Relaxed structures: Pm-3m ScPd3(110) on Im-3m Mo(110)

2 cells of ScPd3(110) on 6 of Mo(110), with [1-10] along [1-1-1]; the film is strained by −2.8% and −2.8% in the plane and +2.9% along its normal. The learned potential PET-MAD placed the film on the substrate, for up to three pairs of terminations. DFT then relaxed up to 6 Å on each side of the interface, with the rest of the substrate held and the rest of the film rigid, and the same atoms of each slab alone.

The interface (36 Mo, 30 Pd and 10 Sc atoms), relaxed in r2SCAN+rVV10:
76
Lattice="-5.4539 0 0 0 -7.713 0 0 0 40.32" pbc="T T F"
Mo -4.546 -6.425 7.201
Mo -1.819 -6.425 7.201
Mo -2.728 -3.854 7.201
Mo -0.001 -3.854 7.201
Mo -3.637 -1.283 7.201
Mo -0.91 -1.283 7.201
Mo -3.636 -5.142 9.322
Mo -0.909 -5.142 9.322
Mo -4.545 -2.571 9.322
Mo -1.818 -2.571 9.322
Mo -2.727 0 9.322
Mo 0 0 9.322
Mo -4.545 -6.428 11.547
Mo -1.818 -6.428 11.547
Mo -2.727 -3.857 11.547
Mo 0 -3.857 11.547
Mo -3.636 -1.286 11.547
Mo -0.909 -1.286 11.547
Mo -3.627 -5.15 13.764
Mo -0.901 -5.15 13.762
Mo -4.545 -2.569 13.764
Mo -1.817 -2.566 13.765
Mo -5.449 -0.002 13.78
Mo -2.723 -0.004 13.77
Mo -4.529 -6.443 15.995
Mo -1.799 -6.44 16.013
Mo -5.434 -3.862 15.954
Mo -2.71 -3.864 15.964
Mo -3.646 -1.286 16.023
Mo -0.915 -1.283 16.003
Mo -3.527 -5.072 18.154
Mo -0.778 -5.099 18.15
Mo -1.833 -2.656 18.153
Mo -4.596 -2.631 18.158
Mo -2.759 -0.005 18.213
Mo -0.027 -0.007 18.275
Pd -4.371 -6.171 20.295
Pd -1.676 -6.188 20.258
Pd -4.102 -1.358 20.305
Pd -1.41 -1.385 20.32
Pd -2.881 -3.781 20.734
Sc -0.141 -3.779 21.223
Pd -2.869 -7.627 22.134
Sc -0.146 -7.633 22.112
Pd -4.228 -5.459 23.017
Pd -1.513 -5.431 22.979
Pd -4.217 -2.115 23.007
Pd -1.502 -2.095 23.026
Pd -0.132 -7.638 24.613
Pd -0.137 -3.785 24.631
Sc -2.859 -7.637 24.679
Sc -2.863 -3.786 24.693
Pd -4.224 -5.712 26.023
Pd -1.497 -5.712 26.023
Pd -4.224 -1.856 26.023
Pd -1.497 -1.856 26.023
Pd -2.861 -7.641 27.465
Sc -0.134 -7.641 27.465
Pd -2.861 -3.784 27.465
Sc -0.134 -3.784 27.465
Pd -4.221 -5.711 28.888
Pd -1.497 -5.712 28.889
Pd -4.221 -1.855 28.888
Pd -1.497 -1.855 28.889
Sc -2.859 -7.641 30.311
Pd -0.133 -7.639 30.333
Sc -2.859 -3.785 30.311
Pd -0.133 -3.783 30.333
Pd -4.224 -5.712 31.794
Pd -1.493 -5.71 31.797
Pd -4.224 -1.855 31.794
Pd -1.493 -1.854 31.797
Sc -0.128 -7.639 33.03
Sc -0.128 -3.783 33.03
Pd -2.859 -7.639 33.138
Pd -2.859 -3.783 33.138

The strained slab of Pm-3m ScPd3(110) alone (30 Pd and 10 Sc atoms), relaxed in r2SCAN+rVV10:
40
Lattice="-5.4539 0 0 0 -7.713 0 0 0 25.92" pbc="T T F"
Pd -4.171 -5.757 6.586
Pd -1.419 -5.756 6.586
Pd -4.171 -1.9 6.586
Pd -1.419 -1.9 6.586
Sc -0.068 -7.685 7.921
Sc -0.068 -3.829 7.921
Pd -2.795 -7.685 7.956
Pd -2.795 -3.828 7.956
Pd -4.16 -5.757 9.379
Pd -1.431 -5.757 9.379
Pd -4.16 -1.9 9.379
Pd -1.431 -1.9 9.379
Sc -2.795 -7.685 10.798
Pd -0.068 -7.685 10.805
Sc -2.795 -3.829 10.798
Pd -0.068 -3.828 10.805
Pd -4.159 -5.756 12.221
Pd -1.432 -5.756 12.221
Pd -4.159 -1.9 12.221
Pd -1.432 -1.9 12.221
Pd -2.795 -7.685 13.663
Sc -0.069 -7.685 13.663
Pd -2.795 -3.828 13.663
Sc -0.069 -3.828 13.663
Pd -4.156 -5.756 15.085
Pd -1.432 -5.756 15.086
Pd -4.156 -1.899 15.085
Pd -1.432 -1.9 15.086
Sc -2.793 -7.686 16.509
Pd -0.068 -7.684 16.53
Sc -2.793 -3.829 16.509
Pd -0.068 -3.827 16.53
Pd -4.159 -5.756 17.992
Pd -1.428 -5.755 17.995
Pd -4.159 -1.9 17.992
Pd -1.428 -1.898 17.995
Sc -0.063 -7.683 19.228
Sc -0.063 -3.827 19.228
Pd -2.794 -7.684 19.336
Pd -2.794 -3.827 19.336

The interface (36 Mo, 30 Pd and 10 Sc atoms), relaxed in r2SCAN+rVV10:
76
Lattice="-5.4539 0 0 0 -7.713 0 0 0 40.32" pbc="T T F"
Mo -4.546 -6.425 6.841
Mo -1.819 -6.425 6.841
Mo -2.728 -3.854 6.841
Mo -0.001 -3.854 6.841
Mo -3.637 -1.283 6.841
Mo -0.91 -1.283 6.841
Mo -3.636 -5.142 8.962
Mo -0.909 -5.142 8.962
Mo -4.545 -2.571 8.962
Mo -1.818 -2.571 8.962
Mo -2.727 0 8.962
Mo 0 0 8.962
Mo -4.545 -6.428 11.187
Mo -1.818 -6.428 11.187
Mo -2.727 -3.857 11.187
Mo 0 -3.857 11.187
Mo -3.636 -1.286 11.187
Mo -0.909 -1.286 11.187
Mo -3.633 -5.138 13.412
Mo -0.907 -5.141 13.405
Mo -4.544 -2.57 13.406
Mo -1.81 -2.574 13.404
Mo -5.449 0 13.405
Mo -2.723 -0.005 13.413
Mo -4.539 -6.413 15.612
Mo -1.815 -6.445 15.611
Mo -2.714 -3.836 15.639
Mo -3.641 -1.309 15.634
Mo -0.905 -1.308 15.648
Mo -5.443 -3.839 15.651
Mo -3.53 -5.081 17.777
Mo -0.819 -5.084 17.757
Mo -2.824 -0.063 17.764
Mo -0.078 -0.065 17.761
Mo -4.489 -2.589 17.99
Mo -1.847 -2.552 17.963
Pd -4.518 -6.453 19.733
Pd -1.731 -6.482 19.721
Pd -0.293 -3.957 20.17
Pd -0.393 -1.206 20.22
Sc -3.017 -4.351 20.769
Sc -3.128 -0.88 20.78
Pd -4.442 -2.632 22.224
Pd -1.663 -2.631 22.213
Pd -4.396 -6.495 22.294
Pd -1.657 -6.501 22.283
Pd -3.039 -4.553 23.629
Pd -3.035 -0.72 23.643
Sc -0.317 -4.582 23.695
Sc -0.309 -0.691 23.705
Pd -4.399 -6.492 25.098
Pd -1.679 -6.489 25.093
Pd -4.403 -2.641 25.08
Pd -1.675 -2.638 25.073
Sc -3.031 -4.565 26.522
Pd -0.304 -4.565 26.522
Sc -3.031 -0.708 26.522
Pd -0.304 -0.708 26.522
Pd -4.395 -6.493 27.964
Pd -1.668 -6.493 27.964
Pd -4.395 -2.637 27.964
Pd -1.668 -2.637 27.964
Pd -3.043 -4.564 29.392
Sc -0.308 -4.567 29.387
Pd -3.043 -0.708 29.392
Sc -0.308 -0.71 29.387
Pd -4.384 -6.492 30.826
Pd -1.667 -6.493 30.806
Pd -4.384 -2.636 30.826
Pd -1.667 -2.636 30.806
Pd -0.259 -4.564 32.191
Pd -0.259 -0.708 32.191
Sc -3.055 -4.566 32.254
Sc -3.055 -0.71 32.254
Pd -1.651 -6.493 33.53
Pd -1.651 -2.637 33.53

The strained slab of Pm-3m ScPd3(110) alone (30 Pd and 10 Sc atoms), relaxed in r2SCAN+rVV10:
40
Lattice="-5.4539 0 0 0 -7.713 0 0 0 28" pbc="T T F"
Pd -4.328 -6.514 6.968
Pd -1.611 -6.515 6.963
Pd -0.242 -4.511 8.27
Pd -0.241 -0.806 8.27
Sc -2.968 -4.612 8.376
Sc -2.968 -0.704 8.376
Pd -4.349 -6.515 9.71
Pd -1.588 -6.515 9.705
Pd -4.33 -2.658 9.683
Pd -1.607 -2.658 9.683
Pd -2.97 -4.596 11.136
Pd -2.97 -0.72 11.136
Sc -0.243 -4.581 11.178
Sc -0.243 -0.735 11.178
Pd -4.339 -6.515 12.569
Pd -1.61 -6.515 12.568
Pd -4.332 -2.658 12.568
Pd -1.616 -2.658 12.565
Sc -2.968 -4.586 14.008
Pd -0.241 -4.586 14.008
Sc -2.968 -0.73 14.008
Pd -0.241 -0.73 14.008
Pd -4.332 -6.515 15.45
Pd -1.605 -6.515 15.45
Pd -4.332 -2.658 15.45
Pd -1.605 -2.658 15.45
Pd -2.98 -4.585 16.878
Sc -0.245 -4.588 16.873
Pd -2.98 -0.729 16.878
Sc -0.245 -0.732 16.873
Pd -4.321 -6.514 18.311
Pd -1.603 -6.514 18.291
Pd -4.321 -2.657 18.311
Pd -1.603 -2.658 18.291
Sc -2.992 -4.588 19.74
Pd -0.196 -4.586 19.677
Sc -2.992 -0.731 19.74
Pd -0.196 -0.729 19.677
Pd -1.588 -6.515 21.016
Pd -1.588 -2.658 21.016

The interface (36 Mo, 30 Pd and 10 Sc atoms), relaxed in r2SCAN+rVV10:
76
Lattice="-5.4539 0 0 0 -7.713 0 0 0 40.32" pbc="T T F"
Mo -4.546 -6.425 7.13
Mo -1.819 -6.425 7.13
Mo -2.728 -3.854 7.13
Mo -0.001 -3.854 7.13
Mo -3.637 -1.283 7.13
Mo -0.91 -1.283 7.13
Mo -3.636 -5.142 9.25
Mo -0.909 -5.142 9.25
Mo -4.545 -2.571 9.25
Mo -1.818 -2.571 9.25
Mo -2.727 0 9.25
Mo 0 0 9.25
Mo -4.545 -6.428 11.476
Mo -1.818 -6.428 11.476
Mo -2.727 -3.857 11.476
Mo 0 -3.857 11.476
Mo -3.636 -1.286 11.476
Mo -0.909 -1.286 11.476
Mo -3.634 -5.134 13.688
Mo -0.915 -5.139 13.7
Mo -4.544 -2.573 13.703
Mo -1.819 -2.57 13.703
Mo -5.448 -0.006 13.7
Mo -2.73 -0.01 13.688
Mo -4.543 -6.441 15.89
Mo -1.821 -6.418 15.89
Mo -2.749 -3.843 15.947
Mo -0.009 -3.845 15.924
Mo -3.615 -1.302 15.948
Mo -0.902 -1.3 15.926
Mo -5.374 -7.668 18.039
Mo -0.99 -5.191 18.035
Mo -2.62 -7.65 18.074
Mo -3.744 -5.21 18.07
Mo -4.605 -2.58 18.197
Mo -1.76 -2.57 18.197
Pd -2.996 -4.128 20.21
Pd -3.363 -1.035 20.211
Sc -0.283 -4.359 20.558
Sc -0.623 -0.81 20.559
Pd -4.515 -6.489 21.517
Pd -1.846 -6.392 21.515
Pd -4.537 -2.602 21.976
Pd -1.822 -2.566 21.978
Pd -0.459 -4.613 23.231
Pd -0.448 -0.556 23.232
Sc -3.188 -4.602 23.28
Sc -3.173 -0.568 23.281
Pd -4.542 -6.44 24.699
Pd -1.819 -6.443 24.699
Pd -4.548 -2.585 24.696
Pd -1.813 -2.585 24.696
Pd -3.18 -4.513 26.128
Sc -0.454 -4.513 26.128
Pd -3.18 -0.657 26.128
Sc -0.454 -0.657 26.128
Pd -4.544 -6.441 27.57
Pd -1.817 -6.441 27.57
Pd -4.544 -2.585 27.57
Pd -1.817 -2.585 27.57
Sc -3.179 -4.514 29
Pd -0.453 -4.512 28.979
Sc -3.179 -0.658 29
Pd -0.453 -0.656 28.979
Pd -4.545 -6.44 30.398
Pd -1.814 -6.44 30.397
Pd -4.545 -2.584 30.398
Pd -1.814 -2.584 30.397
Pd -3.179 -4.512 31.812
Pd -3.179 -0.656 31.812
Sc -0.452 -4.514 31.866
Sc -0.452 -0.658 31.866
Pd -4.554 -6.443 33.207
Pd -1.807 -6.442 33.205
Pd -4.554 -2.587 33.207
Pd -1.807 -2.585 33.205

The strained slab of Pm-3m ScPd3(110) alone (30 Pd and 10 Sc atoms), relaxed in r2SCAN+rVV10:
40
Lattice="-5.4539 0 0 0 -7.713 0 0 0 25.92" pbc="T T F"
Pd -3.182 -4.524 6.563
Pd -3.182 -0.667 6.563
Sc -0.455 -4.524 6.708
Sc -0.455 -0.667 6.708
Pd -4.543 -6.452 7.893
Pd -1.821 -6.452 7.893
Pd -4.543 -2.595 7.893
Pd -1.821 -2.595 7.893
Sc -3.182 -4.524 9.44
Pd -0.455 -4.524 9.372
Sc -3.182 -0.667 9.44
Pd -0.455 -0.667 9.372
Pd -4.549 -6.452 10.815
Pd -1.816 -6.452 10.815
Pd -4.549 -2.595 10.815
Pd -1.816 -2.595 10.815
Pd -3.183 -4.524 12.257
Sc -0.456 -4.524 12.257
Pd -3.183 -0.667 12.257
Sc -0.456 -0.667 12.257
Pd -4.546 -6.452 13.699
Pd -1.819 -6.452 13.699
Pd -4.546 -2.596 13.699
Pd -1.819 -2.596 13.699
Sc -3.181 -4.525 15.129
Pd -0.455 -4.523 15.107
Sc -3.181 -0.669 15.129
Pd -0.455 -0.666 15.107
Pd -4.547 -6.451 16.526
Pd -1.816 -6.451 16.526
Pd -4.547 -2.594 16.526
Pd -1.816 -2.594 16.526
Pd -3.181 -4.523 17.941
Pd -3.181 -0.666 17.941
Sc -0.454 -4.525 17.995
Sc -0.454 -0.668 17.995
Pd -4.556 -6.454 19.336
Pd -1.809 -6.452 19.333
Pd -4.556 -2.597 19.336
Pd -1.809 -2.596 19.333
